Relaxed structures: amorphous As12Ge11.5Se76.5

A learned potential made each cell by melting and quenching, and set its density. DFT then relaxed only the atoms.

A cell of the glass (As10Ge9Se62), relaxed in r2SCAN-D3:
81
Lattice="13.6851 0 0 0 13.6851 0 0 0 13.6851" pbc="T T T"
Se 7.927 7.254 0.096
Se 3.09 1.938 0.257
Se 8.435 11.841 0.258
Se 9.158 1.979 0.463
Se 1.186 10.514 0.515
As 3.182 5.544 0.93
Ge 6.419 12.902 0.87
Se 11.232 9.847 1.249
Se 4.717 11.296 1.21
Ge 1.121 12.797 1.195
Se 3.879 7.808 1.322
Se 12.694 13.489 1.946
Ge 13.399 9.569 2.104
Se 0.237 7.243 2.325
Se 7.808 6.678 2.352
Se 9.442 2.32 2.747
Se 6.359 0.66 2.752
Se 11.133 3.991 2.838
Se 4.343 4.622 2.87
Se 2.65 13.439 2.875
Ge 2.399 7.731 3.167
Se 5.681 10.494 3.194
Se 9.915 7.159 3.296
Se 10.057 9.494 3.257
Se 0.891 3.004 3.775
Se 2.404 9.933 4.121
Se 0.086 10.305 4.34
Ge 6.099 12.592 4.323
Se 3.127 5.84 4.505
As 1.36 0.805 4.615
As 12.337 3.089 4.704
Se 8.369 12.392 4.999
Se 6.804 3.644 5.342
Se 3.506 1.478 5.613
Se 5.236 8.194 5.843
Se 12.257 5.192 5.914
Se 4.536 13.114 6.105
Se 8.037 1.9 6.238
Se 7.767 5.599 6.248
As 8.325 10.344 6.251
Se 5.989 10.224 6.828
Se 12.746 12.161 7.087
Se 5.994 6.607 7.401
Se 9.802 7.746 7.604
Se 2.677 10.041 7.59
Se 1.609 6.706 7.902
Se 0.614 2.989 7.973
As 12.08 3.989 8.003
Se 6.897 1.048 8.118
Se 9.009 11.429 8.311
Se 11.735 0.133 8.402
Se 12.792 10.295 8.5
Se 4.231 4.032 8.801
Ge 10.514 9.688 8.815
Ge 1.948 4.645 9.026
As 3.31 8.05 8.975
Se 2.374 11.679 9.187
Se 12.331 5.787 9.629
Ge 10.178 6.787 9.744
Se 4.549 12.271 9.788
Se 7.867 1.982 10.05
As 13.377 0.405 10.15
Se 4.085 2.164 10.222
Se 5.334 10.132 10.502
Se 8.321 5.595 10.59
Se 12.125 2.322 10.914
Se 9.341 0.447 10.992
Se 2.1 8.386 10.97
Se 10.566 8.766 11.013
Se 1.343 4.584 11.348
As 7.669 12.504 11.715
Se 12.586 12.441 11.797
Ge 3.258 3.387 12.066
Se 3.939 9.399 12.167
Se 6.002 0.361 12.566
Se 2.082 0.047 12.896
Se 4.771 5.05 12.903
As 9.118 5.33 12.877
Se 12.829 2.235 13.12
As 11.611 0.208 13.511
Se 7.576 3.62 13.536

A cell of the glass (As10Ge9Se62), relaxed in r2SCAN-D3:
81
Lattice="13.6851 0 0 0 13.6851 0 0 0 13.6851" pbc="T T T"
Se 9.203 6.766 0.318
Se 3.693 3.286 0.661
Se 10.227 10.866 1.244
Se 0.644 13.366 1.158
Se 6.935 13.576 1.18
Ge 3.018 5.451 1.406
Se 4.804 7.022 1.659
Se 12.614 7.85 1.669
As 12.538 10.238 1.66
As 10.109 2.355 2.131
Se 8.094 3.739 2.105
Se 6.706 10.089 2.125
Se 2.551 12.684 2.177
Se 11.903 3.994 2.347
Se 12.983 0.717 2.643
Se 5.51 13.571 3.025
Se 2.135 9.223 3.205
Se 9.898 12.035 3.259
Se 1.786 5.307 3.432
As 5.167 11.158 3.655
Ge 8.265 10.413 3.871
Se 7.009 3.043 4.05
Se 10.957 5.346 3.962
Se 5.18 6.88 3.971
Ge 2.864 7.242 4.316
Se 10.247 1.71 4.438
Se 9.354 8.383 4.356
Se 2.408 1.453 4.715
As 1.067 13.11 4.839
Ge 1.613 9.835 5.461
Se 12.953 10.295 5.506
Se 6.694 11.103 5.547
As 10.34 3.737 5.683
Se 7.95 4.346 5.744
Se 2.759 11.779 6.129
Se 5.223 1.049 6.324
Se 0.309 4.232 6.482
Se 2.266 7.82 6.54
Se 13.292 0.338 6.62
Ge 1.223 2.043 6.691
Ge 9.338 8.855 6.685
Se 9.652 11.251 6.931
Se 7.496 0.475 6.962
Se 4.505 4.408 7.203
Se 7.21 8.115 7.521
Se 11.104 7.68 7.731
Ge 12.459 9.651 7.757
As 4.711 2.285 8.322
Se 8.231 2.091 8.422
Se 7.938 6.15 8.512
Se 2.424 1.688 8.725
Se 13.355 4.561 8.711
Se 11.067 11.289 8.785
Se 11.562 3.062 9.001
Se 4.706 5.744 9.118
Se 4.741 11.995 9.111
Se 0.623 9.328 9.22
Se 0.678 11.686 9.588
Se 2.535 6.235 9.895
Se 12.58 1.188 9.957
Se 7.799 0.447 10.189
As 5.617 10.2 10.515
Ge 2.848 11.878 10.502
Se 8.078 6.818 10.816
Se 8.154 4.542 11.373
As 2.14 4.669 11.712
Se 3.543 9.997 11.765
Se 2.429 0.06 11.909
Se 11.907 5.52 12.102
Se 11.32 9.461 12.073
Se 7.086 11.307 12.092
Se 8.517 1.247 12.245
Se 12.287 1.504 12.28
Se 4.425 4.144 12.278
Se 4.654 0.503 12.467
Se 10.517 0.068 12.747
Se 13.167 10.557 13.026
As 9.871 4.633 13.083
Se 1.796 6.457 13.329
Ge 11.38 7.451 13.372
As 5.405 12.189 13.598

A cell of the glass (As10Ge9Se61), relaxed in r2SCAN-D3:
80
Lattice="13.626 0 0 0 13.626 0 0 0 13.626" pbc="T T T"
Se 2.513 5.214 0.205
Se 5.712 2.6 0.307
Se 9.654 11.509 0.296
Se 11.549 3.509 0.37
Ge 8.035 7.76 0.65
As 9.267 4.336 0.757
As 1.597 7.366 0.77
Se 13.179 10.195 0.887
Se 6.349 12.52 0.877
Se 6.213 6.24 1.003
Se 10.068 6.58 1.074
As 11.469 1.317 1.302
Se 4.248 9.818 1.494
As 1.017 4.222 1.879
Se 9.248 1.377 2.288
Se 13.613 6.379 2.263
Se 7.889 9.478 2.251
Se 12.711 11.931 2.325
Se 5.052 0.153 2.374
Se 1.279 0.941 2.717
Se 9.065 3.57 3.022
Se 5.32 7.092 3.024
Se 2.401 9.637 3.031
Se 12.656 1.464 3.43
Se 11.44 8.711 3.708
As 7.482 7.789 3.923
Se 2.17 4.375 3.966
Se 6.65 0.277 4.163
Se 2.565 2.018 4.294
Ge 11.752 10.971 4.325
Se 9.596 12.005 4.493
Se 3.167 10.974 4.785
Se 10.334 5.677 5.386
Se 6.83 9.525 5.422
Se 6.092 4.884 5.818
Se 3.59 7.326 5.844
Ge 11.262 7.752 5.852
As 10.566 1.463 5.986
Se 5.338 13.418 6.051
Se 13.163 11.449 6.17
Se 12.915 3.614 6.523
Se 9.541 12.981 6.609
As 2.719 9.432 6.679
Se 4.511 3.453 6.813
Se 13.413 7.61 6.911
Ge 5.563 8.145 6.867
Se 12.657 1.4 7.178
Se 5.804 1.582 7.447
As 10.953 4.703 7.542
Se 6.891 6.256 7.536
Se 10.242 9.187 7.472
Se 9.436 2.886 7.621
Ge 12.56 9.695 7.675
Se 4.545 9.766 8.262
Se 2.146 2.01 8.701
As 11.97 12.482 9.502
Se 1.793 13.507 9.625
Se 13.255 10.401 9.802
Se 9.682 11.741 9.912
Se 5.327 3.784 10.224
Se 13.441 4.698 10.153
Se 3.475 5.207 10.245
Ge 1.822 3.517 10.551
Se 11.22 7.152 10.561
Se 7.57 7.084 10.726
Se 9.434 5.618 10.797
Se 5.34 0.033 10.952
Ge 3.083 0.252 11.623
Se 12.246 13.453 11.689
Se 8.711 1.249 12.014
Ge 9.97 12.869 11.971
As 12.691 5.999 12.084
Se 6.525 4.034 12.206
Se 8.059 8.86 12.151
Se 0.497 7.911 12.281
Se 2.161 2.256 12.524
Ge 6.571 0.658 12.904
Se 3.193 10.421 13.155
Se 11.068 9.774 13.304
Se 2.293 12.598 13.442

A cell of the glass (As10Ge10Se63), relaxed in r2SCAN-D3:
83
Lattice="13.7911 0 0 0 13.7911 0 0 0 13.7911" pbc="T T T"
Ge 0.276 13.294 0.531
Se 8.724 1.69 0.661
Se 4.892 6.373 0.73
Ge 12.966 5.368 1.179
Se 3.685 9.687 1.184
Se 12.275 0.699 1.549
Ge 9.667 3.708 1.516
Se 7.82 5.146 1.674
Se 8.506 8.369 1.709
As 3.324 11.956 1.945
Se 11.91 7.224 2.204
Se 0.946 11.941 2.345
Se 7.385 12.117 2.397
Se 11.194 11.079 2.609
Se 0.38 4.097 2.798
Ge 8.93 10.363 2.895
Se 0.172 7.825 3.135
Se 10.468 3.775 3.8
Se 2.985 6.634 3.831
Se 3.823 11.696 4.3
Se 9.709 0.444 4.408
As 0.79 5.864 4.417
Se 5.098 9.674 4.364
Se 2.086 1.091 4.541
Se 5.833 5.216 4.462
Se 7.631 13.13 4.491
Se 9.581 5.786 4.637
Ge 11.104 12.305 4.653
Se 13.619 1.265 4.944
Se 8.892 9.402 5.05
Se 1.131 9.694 5.698
As 4.384 6.52 5.819
Se 13.101 12.878 5.785
As 7.738 4.706 5.867
Se 10.233 10.879 6.334
Se 5.92 10.136 6.484
As 5.035 1.621 6.662
Se 2.712 1.168 6.861
Se 11.197 2.655 6.938
Se 12.372 7.612 6.906
Se 3.208 4.829 7.172
As 0.921 7.949 7.348
As 2.282 10.928 7.437
Se 7.39 6.008 7.941
Se 4.17 9.522 7.944
Se 7.746 13.247 7.899
Se 5.055 3.708 8.012
Se 12.915 3.907 7.986
Se 9.174 7.578 8.116
Se 5.542 0.038 8.41
Se 9.381 2.789 8.425
Se 11.827 5.921 8.463
Se 8.143 9.589 8.904
Se 1.133 9.611 9.124
Se 9.099 0.683 9.403
Se 11.649 11.413 9.378
Se 0.451 0.299 9.565
Se 1.417 6.124 10.084
Se 2.33 12.87 10.159
Se 1.552 3.827 10.442
Ge 9.818 10.332 10.463
Ge 12.581 12.984 10.919
Se 4.575 2.035 11.309
Se 4.575 8.773 11.413
As 13.266 6.217 11.548
Se 11.432 1.158 11.615
Se 8.533 12.023 11.585
Se 12.864 8.601 11.694
Se 7.136 5.94 11.811
Se 10.527 8.628 12.007
Ge 3.257 0.195 12.069
Se 3.265 3.777 12.12
Se 4.866 12.335 12.636
As 3.354 10.414 12.68
Se 13.517 11.708 12.672
Ge 6.013 7.694 12.926
Se 0.884 6.035 13.497
Se 9.85 11.952 13.542
Se 1.767 1.209 13.645
Se 7.507 9.413 13.627
Ge 10.589 0.428 13.712
Se 11.334 4.23 13.685
As 6.317 4.602 13.664

A cell of the glass (As10Ge9Se62), relaxed in r2SCAN-D3:
81
Lattice="13.6851 0 0 0 13.6851 0 0 0 13.6851" pbc="T T T"
As 2.637 3.714 0.371
Se 1.86 11.835 0.416
As 4.565 0.688 0.898
Se 9.044 8.051 0.968
Se 7.735 11.981 1.235
Ge 6.771 7.796 1.627
Se 12.023 12.899 1.748
Se 5.594 11.242 1.776
Se 13.35 9.135 1.999
Ge 0.206 11.429 2.068
Se 2.703 1.042 2.411
Se 6.14 1.809 2.414
Se 12.779 4.455 2.639
Se 6.412 5.65 2.632
Se 5.884 9.375 3.166
As 8.817 12.856 3.263
Se 12.752 2.252 3.459
Se 9.223 3.361 3.648
Ge 4.268 2.207 3.78
Se 3.635 4.493 4.108
Se 10.931 7.405 4.094
Se 10.202 11.047 4.126
Se 0.864 12.054 4.249
As 12.757 8.964 4.36
Se 2.667 10.421 4.391
Ge 12.516 5.734 4.653
As 7.425 6.055 4.795
Se 6.945 12.747 4.759
Ge 11.043 2.724 5.035
Se 0.604 7.215 5.132
Se 7.599 3.696 5.324
Se 1.751 3.842 5.374
Se 8.771 9.815 5.534
Se 4.503 1.239 5.944
Se 5.431 6.69 6.015
Se 10.443 0.749 6.191
Se 11.915 4.38 6.493
Se 3.592 10.649 6.458
Se 7.912 11.693 6.627
Ge 2.959 2.657 7.038
Se 0.278 13.675 7.216
Se 6.613 7.845 7.709
Se 11.804 8.603 7.947
Se 2.55 8.989 7.882
Se 11.853 0.725 8.05
Se 6.185 3.39 8.442
Se 1.648 1.367 8.524
Se 3.926 4.062 8.708
Se 10.891 10.579 8.814
Se 9.293 5.684 9.02
Se 0.501 6.192 9.21
Se 7.711 13.631 9.384
Se 8.708 10.01 9.484
Se 5.101 10.856 9.716
Se 9.156 1.781 9.83
Se 5.836 7.001 9.767
As 13.256 8.357 9.84
Ge 7.18 5.031 9.893
Ge 2.827 10.238 9.898
Se 5.637 0.647 10.293
Se 10.679 4.293 10.306
Se 1.205 11.876 10.468
Se 0.205 2.99 11.31
Ge 0.638 5.325 11.41
Se 11.542 7.681 11.433
Se 5.259 12.366 11.51
Se 2.531 8.909 11.815
Se 8.556 10.217 11.813
Se 11.399 13.299 11.75
As 9.385 0.928 12.092
Se 7.388 4.284 12.13
Se 2.788 5.472 12.423
As 8.159 7.904 12.404
As 0.773 10.482 12.399
As 9.754 4.755 12.51
Se 4.123 2.291 12.84
Se 13.043 6.679 12.916
Se 5.844 7.964 13.163
Se 10.421 2.677 13.455
Se 11.076 11.83 13.541
Se 0.446 2.758 13.607

A cell of the glass (As8Ge10Se61), relaxed in r2SCAN-D3:
79
Lattice="13.5775 0 0 0 13.5775 0 0 0 13.5775" pbc="T T T"
Se 6.782 0.865 0.044
As 8.679 2.375 0.014
Se 6.954 4.027 0.384
Se 2.367 9.605 0.497
Se 4.261 6.038 0.818
Se 8.183 5.967 0.826
Se 0.636 4.67 0.928
Se 3.754 2.776 1.106
As 1.836 1.338 1.4
Se 10.754 9.327 1.504
Se 13.309 12.209 1.786
Se 3.412 13.111 1.821
Se 11.464 1.239 2.031
Se 8.097 11.969 2.016
Se 4.975 7.861 2.118
Se 8.514 9.67 2.094
As 1.909 11.275 2.092
As 2.761 4.678 2.197
Se 9.376 2.305 2.33
Se 12.751 4.96 2.728
Se 8.372 5.916 3.16
Ge 12.739 2.677 3.449
Se 11.989 9.034 3.48
Se 1.357 1.84 3.711
Ge 6.308 6.909 3.861
Ge 12.456 11.329 3.879
Se 6.577 2.362 4.49
Se 2.047 8.107 4.468
Ge 2.201 10.436 4.506
Se 4.557 3.546 4.585
Se 10.625 12.619 4.736
Se 4.381 11.151 4.951
Se 5.133 5.621 5.488
Se 6.742 8.539 5.562
Se 0.536 11.669 5.573
Se 12.175 2.53 5.753
Se 9.944 3.246 5.828
Se 9.571 10.886 5.895
Se 3.923 13.208 6.073
Se 0.781 5.383 6.199
Se 8.785 7.611 6.389
Ge 6.787 1.691 6.757
Ge 1.741 7.471 6.771
Se 9.139 1.427 7.157
Se 5.951 13.087 7.254
Se 8.314 5.659 7.516
Se 1.907 2.471 7.668
Se 10.561 10.695 8.041
Se 5.638 3.261 8.097
Se 0.31 8.787 8.118
Se 3.648 7.43 8.233
As 0.933 4.538 8.462
Se 12.248 3.783 8.85
Se 6.489 10.183 8.927
Ge 8.655 10.949 9.431
Se 7.197 6.441 9.577
Ge 2.109 8.528 9.661
Ge 2.004 1.539 9.834
Se 8.021 13.246 9.897
Se 9.979 0.89 10.197
Se 0.287 13.513 10.22
Se 4.051 0.482 10.348
As 5.529 2.357 10.353
Se 2.911 10.619 10.491
Se 3.972 4.211 10.889
Se 10.783 6.581 10.906
Se 12.02 4.618 11.031
Se 8.651 5.535 11.149
Ge 6.577 9.519 11.265
Se 9.016 9.65 11.393
Se 1.923 3.236 11.493
Se 1.193 7.452 11.582
Se 5.415 7.612 11.621
Se 13.288 9.252 11.762
Se 12.888 0.902 12.2
Se 10.888 13.336 12.172
As 1.369 10.962 12.273
Se 5.778 11.207 12.761
As 7.84 12.321 13.202
